Relaxed surfaces of AlTi2Mo4Co (R-3m)

Miller indices refer to the conventional cell with roughly a = 4.4 Å, c = 21.4 Å. A slab's termination, or an adsorbate's site, needn't be the most stable one. Unless it was free, the lattice is the bulk crystal's, which may come from another functional.

A (0001) slab (4 Al, 4 Co, 16 Mo and 8 Ti atoms), relaxed in r2SCAN with the first 12 atoms held:
32
Lattice="4.3746 0 0 0 7.5655 0 0 0 28.2349" pbc="T T F"
Ti 0 2.517 11.876
Ti 2.187 6.3 11.876
Co 0 -0.001 12.731
Co 2.187 3.782 12.731
Ti 2.187 1.264 13.586
Ti 0 5.047 13.586
Mo 0 2.521 14.649
Mo 2.187 6.304 14.649
Mo 0 0.001 15.349
Mo 2.187 3.783 15.349
Al 2.187 1.26 16.38
Al 0 5.043 16.38
Mo 2.187 3.781 7.557
Mo 0 7.564 7.557
Mo 2.187 1.259 8.216
Mo 0 5.042 8.216
Al 0 2.519 9.029
Al 2.187 6.302 9.029
Mo 2.187 3.778 10.069
Mo 0 7.561 10.069
Mo 2.187 1.257 10.839
Mo 0 5.04 10.839
Mo 0 2.52 17.395
Mo 2.187 6.302 17.395
Mo 2.187 3.78 18.136
Mo 0 7.563 18.136
Ti 2.187 1.264 19.233
Ti 0 5.047 19.233
Co 0 2.533 19.846
Co 2.187 6.315 19.846
Ti 2.187 3.759 20.7
Ti 0 7.542 20.7

A (01-18) slab (6 Al, 6 Co, 24 Mo and 12 Ti atoms), relaxed in r2SCAN:
48
Lattice="4.3746 0 0 0 12.451 0 0 0 25.9834" pbc="T T F"
Al 2.187 9.234 7.317
Ti 0 4.437 7.392
Mo 0 7.618 7.419
Ti 0 1.443 7.494
Mo 2.187 12.235 7.46
Mo 0 10.867 7.621
Co 2.187 2.902 7.688
Mo 2.187 6.202 7.667
Ti 2.187 1.38 9.612
Mo 2.187 4.502 9.572
Al 0 6.121 9.64
Mo 0 9.169 9.58
Mo 0 3.052 9.733
Mo 2.187 7.749 9.721
Ti 2.187 10.843 9.666
Co 0 12.344 9.7
Mo 0 1.438 11.802
Mo 2.187 6.118 11.817
Ti 0 10.805 11.84
Al 2.187 3.061 11.879
Ti 0 7.762 11.925
Co 2.187 9.286 11.871
Mo 2.187 0.001 11.973
Mo 0 4.704 11.974
Mo 0 3.063 14.01
Mo 2.187 10.811 14.009
Al 0 0.004 14.104
Ti 2.187 4.711 14.143
Co 0 6.23 14.112
Ti 2.187 7.754 14.058
Mo 2.187 1.627 14.181
Mo 0 9.397 14.166
Mo 2.187 0.013 16.25
Co 2.187 3.171 16.283
Ti 0 4.672 16.318
Mo 0 7.766 16.262
Al 2.187 9.394 16.343
Ti 0 1.685 16.371
Mo 2.187 6.346 16.403
Mo 0 11.014 16.411
Co 0 0.162 18.295
Mo 0 9.313 18.316
Mo 2.187 4.649 18.362
Ti 2.187 1.621 18.489
Mo 0 3.281 18.524
Mo 2.187 7.897 18.564
Ti 2.187 11.078 18.591
Al 0 6.281 18.666

A (11-20) slab (6 Al, 6 Co, 24 Mo and 12 Ti atoms), relaxed in r2SCAN:
48
Lattice="7.5655 0 0 2.5215 7.2993 0 0 0 25.6364" pbc="T T F"
Al 3.783 0 7.216
Mo 1.267 1.117 7.415
Mo 6.273 1.643 7.439
Ti 3.778 2.855 7.395
Ti 6.309 4.444 7.395
Mo 3.814 5.656 7.439
Mo 8.82 6.182 7.415
Co 1.261 3.65 7.608
Al 0 0 9.517
Mo 5.063 1.007 9.506
Mo 2.521 1.734 9.533
Ti 7.548 2.764 9.541
Ti 2.539 4.536 9.541
Mo 7.566 5.565 9.533
Mo 5.024 6.292 9.506
Co 5.044 3.65 9.569
Al 3.783 0 11.72
Mo 1.265 1.029 11.724
Mo 6.3 1.728 11.733
Ti 3.788 2.79 11.731
Co 1.261 3.65 11.727
Ti 6.299 4.51 11.731
Mo 3.787 5.571 11.733
Mo 8.822 6.271 11.724
Al 0 0 13.917
Mo 5.048 1.029 13.912
Mo 2.517 1.728 13.903
Ti 7.571 2.79 13.905
Co 5.044 3.65 13.909
Ti 2.516 4.51 13.905
Mo 7.57 5.571 13.903
Mo 5.039 6.271 13.912
Al 3.783 0 16.119
Mo 1.28 1.007 16.13
Mo 6.304 1.734 16.103
Ti 3.765 2.764 16.095
Co 1.261 3.65 16.067
Ti 6.322 4.536 16.095
Mo 3.783 5.565 16.103
Mo 8.807 6.292 16.13
Co 5.044 3.65 18.028
Mo 5.049 1.117 18.221
Mo 2.49 1.644 18.197
Ti 7.56 2.855 18.241
Ti 2.527 4.445 18.241
Mo 7.597 5.656 18.197
Mo 5.038 6.183 18.221
Al 0 0 18.421

A (10-11) slab (6 Al, 6 Co, 24 Mo and 12 Ti atoms), relaxed in r2SCAN:
48
Lattice="7.7225 0 0 -2.4702 8.3828 0 0 0 25.895" pbc="T T F"
Al -1.166 6.506 7.444
Ti 3.936 5.767 8.021
Ti 5.201 1.528 8.051
Mo 2.499 0.681 8.399
Mo 1.159 4.957 8.398
Mo 6.369 4.192 8.776
Mo 5.16 8.358 8.783
Co 3.912 3.426 9.302
Co 2.687 7.634 9.353
Mo 1.4 2.691 9.595
Mo 0.193 6.898 9.682
Mo 6.49 1.929 10.148
Mo 5.256 6.122 10.129
Ti 3.855 1.164 10.603
Ti 2.612 5.317 10.586
Al 1.237 0.388 11.069
Al 0.008 4.549 11.063
Ti 5.087 3.79 11.548
Ti 3.858 7.98 11.549
Mo 2.44 3.004 12.02
Mo 1.229 7.209 12.065
Mo -0.156 2.251 12.509
Mo -1.366 6.435 12.503
Co 3.872 5.703 12.93
Co 5.085 1.52 12.965
Mo 2.6 0.788 13.392
Mo 1.39 4.972 13.385
Mo 0.006 0.013 13.83
Mo -1.205 4.219 13.875
Ti 3.87 3.433 14.346
Ti 2.629 7.626 14.345
Al 1.226 2.674 14.832
Al -0.003 6.835 14.826
Ti 6.345 1.906 15.309
Ti 5.103 6.059 15.292
Mo 2.467 5.294 15.747
Mo 3.701 1.101 15.765
Mo 1.041 0.324 16.212
Mo -0.166 4.533 16.3
Co 3.8 7.972 16.541
Co 5.045 3.796 16.593
Mo 2.589 3.032 17.119
Mo 1.327 7.248 17.111
Mo 0.076 2.266 17.497
Mo -1.264 6.541 17.496
Ti 3.755 5.695 17.843
Ti 5.022 1.453 17.874
Al 2.4 0.717 18.451

A (10-17) slab (10 Al, 10 Co, 40 Mo and 20 Ti atoms), relaxed in r2SCAN:
80
Lattice="8.7392 0 0 -2.1967 11.4612 0 0 0 26.7593" pbc="T T F"
Co 0.005 7.053 7.685
Mo 2.171 11.373 7.932
Mo 6.543 11.368 7.91
Mo 2.174 4.71 8.196
Mo 6.564 4.696 8.196
Ti -0.018 9.494 8.343
Ti 4.377 9.656 8.403
Al 0.007 2.627 8.479
Al 4.362 2.653 8.482
Ti 2.159 7.406 8.798
Ti 6.574 7.418 8.79
Mo 2.182 0.566 9.057
Mo 6.557 0.605 9.066
Mo 0 5.279 9.367
Mo 4.37 5.288 9.368
Co 2.174 9.858 9.838
Co 6.567 9.878 9.861
Mo 2.185 3.067 10.083
Mo 6.556 3.066 10.081
Mo 4.365 7.724 10.444
Mo -0.003 7.713 10.471
Ti 0.01 0.942 10.674
Ti 4.361 0.942 10.664
Al 2.193 5.624 10.947
Al 6.548 5.631 10.942
Ti -0.005 10.337 11.244
Ti 4.358 10.337 11.256
Mo 0.003 3.527 11.507
Mo 4.369 3.536 11.499
Mo 2.184 8.2 11.809
Mo 6.543 8.202 11.809
Co 2.189 1.368 12.189
Co 6.554 1.365 12.18
Mo 0.001 5.919 12.565
Mo 4.369 5.92 12.56
Mo 2.174 10.626 12.851
Mo 6.546 10.628 12.853
Ti 2.181 3.833 13.118
Ti 6.559 3.832 13.107
Al -0.007 8.544 13.374
Al 4.364 8.538 13.384
Ti 4.372 1.788 13.64
Ti -0.006 1.789 13.651
Mo 2.182 6.456 13.908
Mo 6.549 6.454 13.906
Mo -0.012 11.163 14.199
Mo 4.355 11.164 14.193
Co -0.001 4.256 14.578
Co 4.363 4.254 14.569
Mo 2.173 8.882 14.949
Mo 6.553 8.881 14.949
Mo 2.184 2.085 15.26
Mo 6.55 2.095 15.251
Ti -0.003 6.745 15.502
Ti 4.36 6.746 15.514
Al -2.191 11.452 15.816
Al 2.164 11.458 15.811
Ti 2.192 4.679 16.094
Ti 6.543 4.679 16.084
Mo -0.008 9.358 16.314
Mo 4.36 9.369 16.287
Mo -0.003 2.555 16.678
Mo 4.368 2.554 16.675
Co 2.18 7.225 16.92
Co 6.527 7.204 16.898
Mo 2.184 0.333 17.39
Mo 6.553 0.343 17.391
Mo -0.005 5.016 17.693
Mo 4.371 5.056 17.702
Ti 2.197 9.678 17.961
Ti 6.521 9.665 17.968
Al 2.19 2.968 18.276
Al 6.545 2.995 18.279
Ti -0.019 7.427 18.355
Ti 4.374 7.589 18.415
Mo -0.011 0.925 18.562
Mo 4.379 0.912 18.562
Mo 2.182 5.71 18.827
Mo 6.55 5.715 18.849
Co 4.351 10.03 19.073

A (01-15) slab (8 Al, 8 Co, 32 Mo and 16 Ti atoms), relaxed in r2SCAN:
64
Lattice="8.7392 0 0 -2.1769 9.6499 0 0 0 26.1583" pbc="T T F"
Co 2.183 5.613 7.841
Ti -0.009 4.235 7.861
Ti 4.372 4.239 7.865
Mo 2.169 2.729 8.142
Mo 6.537 2.671 8.169
Mo -0.005 1.39 8.561
Mo 4.338 1.384 8.575
Al -0.015 9.4 8.66
Al 4.366 9.396 8.658
Mo 2.174 7.843 9.016
Mo 6.544 7.811 9.064
Mo -0.005 6.493 9.589
Mo 4.361 6.487 9.582
Ti 6.548 4.858 9.768
Ti 2.173 4.764 9.904
Co -0.015 3.334 10.266
Co 4.367 3.339 10.267
Ti 2.173 1.853 10.59
Ti 6.535 1.876 10.568
Mo -0.016 0.201 10.85
Mo 4.355 0.227 10.872
Mo -0.012 8.524 11.315
Mo 4.364 8.526 11.308
Al 6.544 6.934 11.607
Al 2.174 6.953 11.607
Mo 4.361 5.309 11.945
Mo -0.015 5.311 11.961
Mo 6.542 3.961 12.443
Mo 2.171 3.955 12.477
Ti -0.017 2.319 12.714
Ti 4.362 2.305 12.72
Co 2.155 0.85 13.083
Co 6.553 0.852 13.075
Ti 2.17 9.047 13.438
Ti 6.548 9.033 13.444
Mo -0.011 7.39 13.715
Mo 4.36 7.397 13.681
Mo 2.171 6.043 14.212
Mo 6.546 6.041 14.197
Al -0.012 4.417 14.551
Al 4.357 4.398 14.551
Mo 6.544 2.828 14.843
Mo 2.168 2.826 14.85
Mo -0.015 1.501 15.307
Mo 4.353 1.475 15.286
Ti -0.003 9.475 15.59
Ti 4.358 9.499 15.568
Co 2.165 8.013 15.891
Co 6.547 8.017 15.892
Ti 4.359 6.587 16.255
Ti -0.016 6.493 16.39
Mo 2.171 4.865 16.576
Mo 6.536 4.859 16.569
Mo -0.013 3.54 17.094
Mo 4.358 3.509 17.142
Al 2.165 1.955 17.5
Al 6.546 1.951 17.498
Mo -0.026 0.312 17.597
Mo 4.37 0.318 17.583
Mo 4.363 8.623 18.015
Mo -0.005 8.681 17.988
Co 4.348 5.739 18.317
Ti 2.159 7.112 18.293
Ti 6.54 7.117 18.297

A (1 0 -1 10) slab (6 Al, 6 Co, 24 Mo and 12 Ti atoms), relaxed in r2SCAN:
48
Lattice="4.3746 0 0 0 14.5699 0 0 0 25.9086" pbc="T T F"
Mo 2.187 0.446 7.579
Ti 2.187 3.101 7.748
Mo 0 10.235 8.063
Al 0 13.011 8.165
Co 2.187 5.854 8.49
Mo 0 1.203 8.635
Ti 2.187 8.497 8.753
Mo 2.187 11.088 9.061
Mo 0 3.725 9.267
Ti 0 6.568 9.501
Mo 2.187 13.692 9.676
Al 2.187 1.784 10.129
Co 0 9.084 10.189
Mo 2.187 4.497 10.441
Ti 0 11.697 10.593
Mo 0 14.394 10.997
Mo 2.187 7.063 11.131
Ti 2.187 9.75 11.51
Mo 0 2.362 11.631
Al 0 5.091 11.97
Co 2.187 12.362 12.019
Mo 0 7.757 12.418
Ti 2.187 0.389 12.539
Mo 2.187 3.119 12.864
Mo 0 10.3 13.044
Ti 0 13.03 13.369
Mo 2.187 5.662 13.49
Co 0 1.057 13.889
Al 2.187 8.328 13.938
Mo 2.187 11.057 14.277
Ti 0 3.669 14.398
Mo 0 6.357 14.777
Mo 2.187 13.596 14.91
Ti 2.187 1.723 15.315
Mo 0 8.922 15.466
Co 2.187 4.335 15.719
Al 0 11.636 15.779
Mo 0 14.298 16.232
Ti 2.187 6.852 16.406
Mo 2.187 9.695 16.64
Mo 0 2.332 16.846
Ti 0 4.923 17.154
Mo 2.187 12.217 17.272
Co 0 7.566 17.417
Al 2.187 0.408 17.743
Mo 2.187 3.184 17.844
Ti 0 10.319 18.159
Mo 0 12.973 18.329

A (01-12) slab (8 Al, 8 Co, 32 Mo and 16 Ti atoms, net moment 1.5 μB), relaxed in r2SCAN with the first 28 atoms held:
64
Lattice="4.3746 0 0 0 15.4451 0 0 0 29.0646" pbc="T T F"
Mo 2.187 1.225 11.829
Mo 2.187 8.947 11.829
Mo 0 5.263 11.89
Mo 0 12.985 11.89
Ti 2.187 3.847 12.731
Ti 2.187 11.57 12.731
Mo 0 0.152 12.794
Mo 0 7.874 12.794
Co 0 2.626 13.647
Al 2.187 6.487 13.647
Co 0 10.349 13.647
Al 2.187 14.21 13.647
Mo 0 5.101 14.501
Mo 0 12.823 14.501
Ti 2.187 1.405 14.564
Ti 2.187 9.128 14.564
Mo 0 7.712 15.404
Mo 0 15.435 15.404
Mo 2.187 4.028 15.466
Mo 2.187 11.75 15.466
Ti 0 2.612 16.306
Ti 0 10.334 16.306
Mo 2.187 6.639 16.369
Mo 2.187 14.361 16.369
Co 2.187 1.391 17.223
Al 0 5.252 17.223
Co 2.187 9.114 17.223
Al 0 12.975 17.223
Mo 0 7.673 7.484
Ti 2.187 3.899 7.606
Mo 0 2.531 8.337
Mo 0 10.046 8.291
Mo 2.187 6.595 8.437
Mo 2.187 14.398 8.486
Ti 0 5.133 9.099
Mo 2.187 1.427 9.227
Mo 2.187 9.114 9.178
Ti 0 12.762 9.281
Al 0 15.44 9.912
Co 2.187 3.908 10.096
Al 0 7.737 10.094
Co 2.187 11.571 10.153
Ti 0 2.64 10.915
Ti 0 10.349 10.932
Mo 2.187 14.122 10.857
Mo 2.187 6.361 10.955
Ti 0 0.193 18.108
Mo 2.187 3.831 18.118
Ti 0 7.897 18.085
Mo 2.187 11.63 18.069
Mo 2.187 6.501 18.963
Mo 0 10.512 19.007
Mo 2.187 14.116 19.015
Mo 0 2.823 19.116
Ti 2.187 1.325 19.854
Mo 0 5.411 19.954
Ti 2.187 9.175 19.956
Mo 0 13.106 19.993
Co 0 0.135 20.34
Co 0 7.88 20.553
Al 2.187 4.098 20.778
Al 2.187 11.76 20.841
Ti 2.187 6.807 21.436
Mo 0 10.173 21.383

A (12-38) slab (10 Al, 10 Co, 40 Mo and 20 Ti atoms), relaxed in r2SCAN:
80
Lattice="8.8725 0 0 4.301 10.7371 0 0 0 26.2201" pbc="T T F"
Al 4.535 3.568 7.389
Mo 4.458 6.32 7.419
Ti 8.865 0.926 7.513
Ti 9.009 6.285 7.543
Mo 8.848 8.858 7.53
Mo 4.678 8.871 7.613
Mo 4.842 0.869 7.668
Co 8.996 3.517 7.765
Al 6.753 10.683 8.541
Mo 2.258 2.649 8.563
Ti 6.845 2.618 8.638
Mo 6.659 5.362 8.616
Ti 11.167 8.034 8.617
Mo 2.491 5.3 8.744
Mo 6.846 7.938 8.7
Co 11.163 10.719 8.801
Mo 4.557 1.751 9.907
Ti 8.966 4.44 9.905
Al 4.556 7.095 9.933
Ti 9.006 9.711 9.9
Mo 4.495 9.782 9.865
Mo 9.154 1.677 9.992
Mo 4.732 4.414 9.967
Co 9.021 7.064 9.963
Ti 6.841 0.83 11.198
Al 2.423 3.488 11.164
Co 6.842 3.493 11.217
Ti 6.87 6.186 11.236
Mo 11.167 6.227 11.168
Mo 6.731 8.9 11.187
Mo 2.534 0.765 11.252
Mo 11.312 8.83 11.261
Mo 9.01 2.633 12.431
Mo 4.557 5.308 12.432
Ti 4.713 2.59 12.496
Mo 9.156 5.252 12.53
Mo 4.712 7.925 12.517
Ti 8.994 7.988 12.474
Al 4.563 10.644 12.47
Co 9.005 10.661 12.474
Mo 2.408 1.726 13.689
Ti 6.851 4.387 13.724
Co 6.86 7.053 13.746
Al 11.302 7.07 13.749
Ti 6.87 9.726 13.746
Mo 11.153 9.79 13.702
Mo 7.007 1.67 13.787
Mo 2.554 4.344 13.788
Ti 4.694 0.792 14.984
Co 4.722 3.485 15.002
Ti 4.723 6.148 15.022
Mo 9.03 6.213 14.968
Mo 9.134 8.814 15.033
Mo 4.553 8.884 14.959
Mo 0.396 0.75 15.051
Al 9.14 3.49 15.055
Mo 2.41 5.3 16.227
Ti 2.598 2.537 16.314
Mo 6.833 2.564 16.252
Mo 7.007 5.227 16.313
Ti 6.859 8.004 16.32
Al 11.309 10.62 16.287
Co 6.843 10.651 16.257
Mo 11.369 7.932 16.355
Co 4.701 6.996 17.419
Mo 9.074 1.678 17.475
Mo 9.019 9.776 17.52
Mo 4.905 1.615 17.603
Ti 4.718 4.359 17.581
Ti 4.698 9.681 17.602
Mo 9.305 4.328 17.656
Al 9.112 7.032 17.679
Co 2.568 3.461 18.455
Mo 6.721 6.109 18.551
Mo 11.187 8.844 18.607
Ti 2.555 0.693 18.676
Ti 2.7 6.052 18.707
Mo 7.018 8.855 18.69
Mo 7.106 0.658 18.801
Al 7.028 3.41 18.831

A (10-10) slab (10 Al, 10 Co, 40 Mo and 20 Ti atoms), relaxed in r2SCAN:
80
Lattice="4.3746 0 0 0 21.8979 0 0 0 26.056" pbc="T T F"
Al 0 0.02 7.41
Mo 0 13.586 7.439
Ti 0 2.998 7.51
Mo 0 5.703 7.485
Mo 0 8.624 7.481
Mo 0 16.281 7.493
Ti 0 19.143 7.557
Co 0 11.117 7.703
Al 2.187 7.342 8.441
Ti 2.187 10.108 8.536
Mo 2.187 1.748 8.61
Ti 2.187 4.553 8.628
Mo 2.187 12.949 8.65
Mo 2.187 15.605 8.6
Mo 2.187 20.856 8.588
Co 2.187 18.253 8.747
Mo 0 1.077 9.837
Mo 0 6.32 9.784
Co 0 3.675 9.91
Mo 0 9.078 9.869
Ti 0 11.856 9.926
Al 0 14.598 9.879
Ti 0 17.345 9.853
Mo 0 20.151 9.883
Mo 2.187 5.587 11.134
Mo 2.187 8.321 11.119
Ti 2.187 19.1 11.137
Al 2.187 21.89 11.113
Ti 2.187 2.806 11.15
Co 2.187 10.945 11.152
Mo 2.187 13.588 11.158
Mo 2.187 16.305 11.154
Mo 0 1.737 12.393
Ti 0 4.521 12.377
Al 0 7.311 12.362
Ti 0 10.091 12.407
Mo 0 12.87 12.431
Mo 0 15.63 12.426
Co 0 18.241 12.402
Mo 0 20.869 12.405
Mo 2.187 6.268 13.629
Mo 2.187 9.028 13.624
Ti 2.187 11.807 13.648
Mo 2.187 1.029 13.65
Co 2.187 3.657 13.653
Al 2.187 14.588 13.693
Ti 2.187 17.377 13.678
Mo 2.187 20.162 13.662
Al 0 0.008 14.943
Ti 0 2.799 14.918
Mo 0 5.593 14.901
Mo 0 8.31 14.898
Co 0 10.953 14.903
Mo 0 13.577 14.937
Mo 0 16.311 14.922
Ti 0 19.092 14.905
Ti 2.187 10.042 16.129
Co 2.187 18.223 16.145
Mo 2.187 1.747 16.173
Ti 2.187 4.553 16.203
Al 2.187 7.3 16.177
Mo 2.187 12.82 16.186
Mo 2.187 20.821 16.218
Mo 2.187 15.578 16.271
Co 0 3.646 17.308
Mo 0 8.949 17.405
Ti 0 17.344 17.427
Mo 0 20.15 17.445
Mo 0 1.042 17.467
Mo 0 6.294 17.455
Ti 0 11.79 17.519
Al 0 14.556 17.614
Co 2.187 10.781 18.352
Ti 2.187 2.755 18.498
Ti 2.187 18.9 18.545
Mo 2.187 5.618 18.562
Mo 2.187 8.312 18.616
Mo 2.187 13.275 18.574
Mo 2.187 16.195 18.57
Al 2.187 21.878 18.645

A (11-23) slab (10 Al, 10 Co, 40 Mo and 20 Ti atoms), relaxed in r2SCAN:
80
Lattice="7.5655 0 0 -2.5226 15.2399 0 0 0 25.1762" pbc="T T F"
Al 1.297 14.615 7.438
Mo 1.393 0.49 7.827
Mo 0.085 8.101 7.876
Mo 6.266 1.008 8.009
Mo 5.129 8.64 8.004
Ti 3.805 2.034 8.21
Ti 2.585 9.664 8.267
Ti 6.339 3.594 8.649
Co 1.304 2.83 8.664
Co 0.067 10.431 8.665
Ti 5.081 11.234 8.665
Mo 3.8 4.705 9.012
Mo 2.526 12.301 8.98
Mo 1.285 5.329 9.123
Mo 0.024 12.939 9.11
Al 6.307 6.338 9.339
Al 5.079 13.969 9.336
Mo 3.803 7.312 9.672
Mo 2.583 14.937 9.71
Mo 2.523 0.412 9.954
Mo 1.261 8.013 9.979
Ti -0.022 1.402 10.246
Ti -1.289 9.001 10.239
Co 5.046 2.223 10.53
Co 3.773 9.845 10.521
Ti 2.553 3.09 10.75
Ti 1.274 10.689 10.764
Mo 0.019 4.109 11.012
Mo -1.269 11.709 11.035
Mo 5.03 4.768 11.203
Mo 3.776 12.381 11.211
Al 2.515 5.756 11.518
Al 1.258 13.363 11.518
Mo -1.259 14.318 11.836
Mo -0.014 6.708 11.854
Mo 5.034 7.374 12.035
Mo 3.779 14.991 12.045
Ti 3.779 0.79 12.345
Ti 2.535 8.409 12.351
Co 1.265 1.611 12.575
Co -0.004 9.233 12.601
Ti 6.291 2.436 12.824
Ti 5.047 10.054 12.83
Mo 3.791 3.471 13.141
Mo 2.524 11.094 13.131
Mo 1.274 4.136 13.322
Mo -0.003 11.767 13.339
Al 6.311 5.089 13.658
Al 5.045 12.721 13.658
Mo 3.796 6.076 13.973
Mo 2.527 13.703 13.965
Mo 0.006 14.375 14.141
Mo 1.241 6.735 14.164
Ti -0.014 0.155 14.411
Ti 6.273 7.755 14.425
Co 3.78 8.621 14.646
Co 5.053 1 14.655
Ti 2.549 1.844 14.937
Ti 1.283 9.443 14.931
Mo -0.001 2.831 15.196
Mo -1.263 10.432 15.222
Mo 5.022 3.532 15.504
Mo 3.72 11.148 15.466
Al 2.519 4.507 15.836
Al 1.224 12.116 15.84
Mo -0.025 5.515 16.053
Mo -1.286 13.145 16.066
Mo 5.025 6.14 16.164
Mo 3.777 13.784 16.196
Co 1.193 0.414 16.511
Ti 2.487 7.25 16.526
Co -0.045 8.014 16.513
Ti 1.222 14.852 16.511
Ti 6.241 1.18 16.908
Ti 5.02 8.811 16.966
Mo 3.696 2.205 17.172
Mo 2.561 9.839 17.167
Mo 1.174 2.744 17.299
Mo -0.133 10.354 17.349
Al 5.007 11.47 17.738

A (11-26) slab (6 Al, 6 Co, 24 Mo and 12 Ti atoms), relaxed in r2SCAN:
48
Lattice="7.5655 0 0 2.5215 8.5098 0 0 0 25.8606" pbc="T T F"
Mo 3.763 3.758 7.599
Mo 1.39 4.274 7.764
Ti 7.508 0.066 7.982
Al 6.319 5.116 8.193
Co 5.161 0.847 8.59
Ti 2.504 1.633 8.688
Mo 3.756 6.02 8.794
Mo 8.808 6.609 9.133
Mo 7.615 2.51 9.201
Mo 5.043 3.129 9.58
Ti 6.244 7.547 9.59
Al 2.527 4.005 10.136
Co 3.754 8.286 10.144
Ti 6.298 0.454 10.595
Mo 7.576 4.907 10.598
Mo 5.061 5.528 11
Mo 3.755 1.399 11.12
Mo 1.244 2.014 11.463
Ti 2.542 6.4 11.553
Al 6.306 2.896 11.994
Co 7.55 7.134 11.996
Mo 3.795 3.769 12.508
Ti 5.056 7.87 12.453
Mo 8.823 4.369 12.86
Mo 7.568 0.282 13
Mo 5.03 0.882 13.352
Ti 6.29 5.29 13.406
Al 2.519 1.754 13.865
Co 3.796 6.027 13.863
Ti 8.805 6.761 14.307
Mo 7.581 2.636 14.397
Mo 5.07 3.252 14.739
Mo 6.286 7.632 14.86
Ti 2.526 4.197 15.265
Mo 3.77 8.254 15.262
Al 6.298 0.646 15.723
Co 7.593 4.874 15.716
Mo 3.783 1.522 16.28
Ti 5.103 5.614 16.269
Mo 1.211 2.14 16.658
Mo 2.539 6.551 16.727
Mo 7.59 7.141 17.066
Ti 6.322 3.018 17.172
Co 3.664 3.804 17.269
Al 5.027 8.044 17.667
Ti 8.883 4.584 17.878
Mo 7.436 0.376 18.095
Mo 5.063 0.892 18.26

A (02-21) slab (12 Al, 12 Co, 48 Mo and 24 Ti atoms), relaxed in r2SCAN:
96
Lattice="8.7392 0 0 -2.1838 14.6531 0 0 0 26.0189" pbc="T T F"
Mo 4.377 1.344 7.709
Mo 0.003 1.423 7.753
Co 4.37 3.839 7.871
Mo 2.199 13.452 8.001
Mo 6.563 13.514 7.976
Ti 2.171 10.636 8.207
Ti 6.59 10.667 8.208
Al 2.196 7.829 8.283
Al 6.568 7.85 8.283
Ti 2.163 4.906 8.548
Ti 6.598 4.925 8.564
Mo 2.211 2.179 8.901
Mo 6.544 2.18 8.898
Mo 0.007 14.216 9.046
Mo 4.385 14.224 9.048
Co 0.006 11.591 9.339
Mo 0.016 8.97 9.369
Mo 4.384 9.005 9.37
Co 4.38 11.613 9.361
Mo 0.012 6.221 9.644
Mo 4.382 6.2 9.571
Ti 0.012 3.424 9.863
Ti 4.378 3.417 10.062
Al 0.013 0.678 10.263
Al 4.379 0.657 10.266
Ti 2.201 12.578 10.421
Ti 6.565 12.59 10.423
Mo 2.199 9.78 10.6
Mo 6.565 9.792 10.596
Mo 2.21 6.969 10.788
Mo 6.557 6.977 10.783
Co 2.178 4.381 11.126
Co 6.573 4.388 11.114
Mo 2.197 1.774 11.463
Mo 6.569 1.774 11.459
Mo 0.011 13.72 11.654
Mo 4.383 13.722 11.657
Ti 0.013 10.937 11.774
Ti 4.381 10.94 11.78
Al 0.014 8.146 11.949
Al 4.383 8.152 11.945
Ti 0.021 5.354 12.264
Ti 4.381 5.368 12.283
Mo 0.013 2.61 12.613
Mo 4.383 2.596 12.644
Mo 2.199 14.497 12.86
Mo 6.567 14.512 12.853
Co 2.198 11.883 13.011
Co 6.57 11.891 13.007
Mo 2.201 9.262 13.166
Mo 6.569 9.278 13.159
Mo 2.2 6.511 13.406
Mo 6.569 6.526 13.375
Ti 6.571 3.753 13.736
Ti 2.192 3.768 13.755
Al 2.198 0.975 14.07
Al 6.568 0.969 14.073
Ti 0.015 12.838 14.245
Ti 4.387 12.834 14.238
Mo 0.018 10.055 14.364
Mo 4.385 10.053 14.362
Mo 0.016 7.348 14.555
Mo 4.383 7.347 14.56
Co 0.035 4.74 14.893
Co 4.378 4.733 14.905
Mo 4.395 2.144 15.236
Mo 0.003 2.152 15.23
Mo 2.203 13.982 15.423
Mo 6.569 13.994 15.419
Ti 2.203 11.185 15.595
Ti 6.567 11.196 15.598
Al 2.199 8.444 15.756
Al 6.573 8.464 15.753
Ti 6.573 5.705 15.957
Ti 2.201 5.697 16.156
Mo 2.2 2.9 16.375
Mo 6.57 2.921 16.448
Mo 6.568 0.116 16.649
Mo 2.197 0.151 16.649
Co 0.023 12.184 16.679
Co 4.388 12.162 16.657
Mo 0.022 9.559 16.972
Mo 4.383 9.55 16.971
Mo 0.002 6.942 17.117
Mo 4.408 6.941 17.121
Ti 0.049 4.215 17.471
Ti 4.353 4.196 17.455
Al 0.017 1.292 17.736
Al 4.384 1.272 17.735
Ti 2.178 13.108 17.811
Ti 6.598 13.138 17.812
Mo 2.205 10.261 18.042
Mo 6.568 10.323 18.018
Co 6.581 5.283 18.148
Mo 2.209 7.699 18.265
Mo 6.575 7.778 18.309

A (10-14) slab (4 Al, 4 Co, 16 Mo and 8 Ti atoms, net moment 2.6 μB), relaxed in r2SCAN with the first 16 atoms held:
32
Lattice="4.3746 0 0 0 8.8725 0 0 0 25.7121" pbc="T T F"
Co 0 4.166 10.515
Mo 2.187 6.461 10.462
Al 0 8.602 10.515
Mo 2.187 1.871 10.568
Mo 0 2.013 12.004
Ti 2.187 4.182 12.042
Ti 0 6.3 12.101
Mo 2.187 8.469 12.138
Al 2.187 1.88 13.627
Co 2.187 6.316 13.627
Mo 0 8.611 13.574
Mo 0 4.021 13.68
Mo 2.187 4.163 15.116
Ti 0 6.332 15.154
Ti 2.187 8.451 15.213
Mo 0 1.747 15.25
Al 2.187 6.41 7.318
Mo 0 4.448 7.413
Mo 0 8.468 7.526
Co 2.187 2.058 7.653
Ti 0 2.051 8.849
Mo 2.187 8.716 8.84
Ti 2.187 4.171 8.944
Mo 0 6.341 8.949
Mo 2.187 1.844 16.722
Al 0 4.063 16.714
Co 0 8.474 16.707
Mo 2.187 6.166 16.811
Mo 0 6.428 18.127
Ti 0 1.814 18.233
Mo 2.187 3.839 18.244
Ti 2.187 8.346 18.209
